Relaxed surfaces of Pb9TiO11 (P4)

Miller indices refer to the conventional cell with roughly a = 9.1 Å, c = 5.5 Å. A slab's termination, or an adsorbate's site, needn't be the most stable one. Unless it was free, the lattice is the bulk crystal's, which may come from another functional.

A (001) slab (33 O, 27 Pb and 3 Ti atoms), relaxed in r2SCAN+rVV10 with the first 21 atoms held:
63
Lattice="8.9592 0 0 0 8.9592 0 0 0 27.1736" pbc="T T F"
Pb 6.247 0.911 12.091
Pb 0.911 2.712 12.091
Pb 8.048 6.247 12.091
Pb 2.712 8.048 12.091
O 1.778 0.928 13.24
O 8.032 1.778 13.24
O 5.339 2.709 13.21
O 2.709 3.62 13.21
O 6.25 5.339 13.21
O 3.62 6.25 13.21
O 0.928 7.181 13.24
O 7.181 8.032 13.24
O 4.48 0 13.285
O 0 4.48 13.285
Ti 4.48 4.48 13.346
Pb 0 0 14.397
Pb 3.555 1.764 14.482
Pb 7.195 3.555 14.482
Pb 1.764 5.404 14.482
Pb 5.404 7.195 14.482
O 4.48 4.48 15.082
Pb 6.212 0.978 7.291
Pb 0.978 2.747 7.291
Pb 7.981 6.212 7.291
Pb 2.747 7.981 7.291
O 1.8 0.894 8.388
O 8.065 1.8 8.388
O 0.894 7.16 8.388
O 7.16 8.065 8.388
O 4.48 0 8.486
O 0 4.48 8.486
O 5.331 2.727 8.582
O 2.727 3.629 8.582
O 6.232 5.331 8.582
O 3.629 6.232 8.582
Ti 4.48 4.48 8.908
Pb 0 0 9.549
Pb 3.511 1.678 9.742
Pb 7.281 3.511 9.742
Pb 1.678 5.448 9.742
Pb 5.448 7.281 9.742
O 4.48 4.48 10.624
Pb 6.282 0.843 16.763
Pb 0.843 2.677 16.763
Pb 8.116 6.282 16.763
Pb 2.677 8.116 16.763
O 5.341 2.697 17.699
O 2.697 3.618 17.699
Ti 4.48 4.48 17.681
O 6.262 5.341 17.699
O 3.618 6.262 17.699
O 4.48 0 17.96
O 1.75 0.968 17.976
O 7.991 1.75 17.976
O 0 4.48 17.96
O 0.968 7.209 17.976
O 7.209 7.991 17.976
Pb 3.595 1.853 19.091
Pb 7.106 3.595 19.091
Pb 1.853 5.365 19.091
Pb 5.365 7.106 19.091
Pb 0 0 19.156
O 4.48 4.48 19.428
